Relaxed structures: R-3m Ba3Nb2O8(0001) on F-43m SiC(111)B

1 cell of Ba3Nb2O8(0001) on 4 of SiC(111)B, with [11-20] along [10-1]; the film is strained by +2.4% and +2.4% in the plane and −1.5% along its normal. The learned potential PET-MAD placed the film on the substrate, for up to three pairs of terminations. DFT then relaxed up to 6 Å on each side of the interface, with the rest of the substrate held and the rest of the film rigid, and the same atoms of each slab alone.

The interface (9 Ba, 36 C, 6 Nb, 24 O and 36 Si atoms), relaxed in r2SCAN+rVV10:
111
Lattice="6.1523 0 0 -3.0762 5.3281 0 0 0 56" pbc="T T F"
Si 0.001 0.042 6.977
Si -1.5 2.639 6.977
Si 1.499 2.637 6.975
C 3.075 3.548 7.218
C 1.515 0.898 7.26
C 4.641 0.9 7.263
C 0.001 3.517 7.261
Si 1.546 0.883 9.142
Si 4.609 0.883 9.143
Si 0 3.559 9.142
Si 3.076 3.551 9.227
C 0.001 1.776 9.797
C 3.077 1.772 9.778
C -1.536 4.441 9.778
C 1.535 4.441 9.778
Si 0 1.776 11.676
Si 3.076 1.776 11.676
Si -1.538 4.44 11.676
Si 1.538 4.44 11.676
C 0 0 12.304
C 3.076 0 12.304
C -1.538 2.664 12.304
C 1.538 2.664 12.304
Si 0 0 14.188
Si 3.076 0 14.188
Si -1.538 2.664 14.188
Si 1.538 2.664 14.188
C 1.538 0.888 14.815
C 4.614 0.888 14.815
C 0 3.552 14.815
C 3.076 3.552 14.815
Si 1.538 0.888 16.699
Si 4.614 0.888 16.699
Si 0 3.552 16.699
Si 3.076 3.552 16.699
C 0 1.776 17.327
C 3.076 1.776 17.327
C -1.538 4.44 17.327
C 1.538 4.44 17.327
Si 0 1.776 19.211
Si 3.076 1.776 19.211
Si -1.538 4.44 19.211
Si 1.538 4.44 19.211
C 0 0 19.839
C 3.076 0 19.839
C -1.538 2.664 19.839
C 1.538 2.664 19.839
Si 0 0 21.723
Si 3.076 0 21.723
Si -1.538 2.664 21.723
Si 1.538 2.664 21.723
C 1.538 0.888 22.351
C 4.614 0.888 22.351
C 0 3.552 22.351
C 3.076 3.552 22.351
Si 1.538 0.891 24.24
Si 4.614 0.889 24.241
Si 0.003 3.551 24.24
Si 3.074 3.551 24.24
C -1.538 4.441 24.821
C -0.005 1.774 24.875
C 3.081 1.774 24.875
C 1.538 4.447 24.874
Si -1.538 4.44 26.686
Si -0.018 1.767 26.78
Si 3.094 1.767 26.78
Si 1.538 4.463 26.778
C 1.538 2.667 27.31
C -1.538 2.717 27.423
C -3.03 5.303 27.423
C -0.046 5.303 27.423
Si 1.538 2.671 29.079
Nb -1.537 4.444 29.471
Ba 4.615 0.885 29.569
O 1.541 1.178 29.805
O 0.246 3.412 29.815
O 2.831 3.413 29.814
O -1.539 4.464 31.315
O 4.619 0.915 32.066
Ba 1.55 2.598 32.194
Nb 4.624 0.867 33.85
O 0.022 1.707 34.414
O 3.121 1.784 34.417
O 1.501 4.43 34.411
Ba -1.526 4.419 35.127
Ba 1.549 2.643 36.453
O 3.069 0.034 37.17
O -1.474 2.627 37.163
O 3.045 5.26 37.165
Nb 4.625 0.865 37.758
O 1.545 2.645 38.999
Ba -1.527 4.415 39.294
O 4.626 0.869 39.589
Nb 1.548 2.642 40.831
O 1.501 0.878 41.42
O 3.099 3.483 41.422
O 0.045 3.56 41.426
Ba 4.626 0.867 42.136
Ba -1.527 4.419 43.462
O 3.045 1.708 44.174
O -0.008 1.81 44.179
O 1.603 4.403 44.172
Nb 1.548 2.642 44.751
O -1.542 4.406 45.976
Ba 4.628 0.871 46.403
O 1.55 2.638 46.588
Nb -1.529 4.42 47.815
O 0.326 0.352 48.411
O 4.151 2.733 48.418
O 0.176 4.852 48.403
Ba 1.548 2.642 48.996

The strained slab of R-3m Ba3Nb2O8(0001) alone (9 Ba, 6 Nb and 24 O atoms), relaxed in r2SCAN+rVV10:
39
Lattice="6.1523 0 0 -3.0762 5.3281 0 0 0 33.6" pbc="T T F"
Ba 4.715 0.859 7.115
O 2.075 0.714 7.471
O 2.983 3.973 7.721
O -0.248 3.121 7.828
Nb -1.468 4.447 8.28
O 4.506 0.996 9.506
Ba 1.652 2.475 9.705
O -1.532 4.817 10.085
Nb 4.63 0.883 11.335
O 0.032 1.727 11.909
O 3.13 1.805 11.913
O 1.51 4.451 11.906
Ba -1.517 4.44 12.623
Ba 1.559 2.664 13.949
O 3.078 0.055 14.665
O -1.464 2.648 14.659
O 3.054 5.281 14.661
Nb 4.634 0.886 15.253
O 1.555 2.666 16.495
Ba -1.517 4.436 16.79
O 4.635 0.89 17.085
Nb 1.558 2.662 18.327
O 1.51 0.899 18.915
O 3.108 3.503 18.918
O 0.054 3.581 18.921
Ba 4.636 0.888 19.631
Ba -1.517 4.44 20.957
O 3.054 1.729 21.67
O 0.002 1.831 21.674
O 1.612 4.424 21.668
Nb 1.558 2.662 22.246
O -1.533 4.427 23.472
Ba 4.637 0.892 23.899
O 1.559 2.658 24.084
Nb -1.519 4.441 25.311
O 0.336 0.373 25.907
O 4.161 2.754 25.914
O 0.185 4.872 25.898
Ba 1.557 2.663 26.491
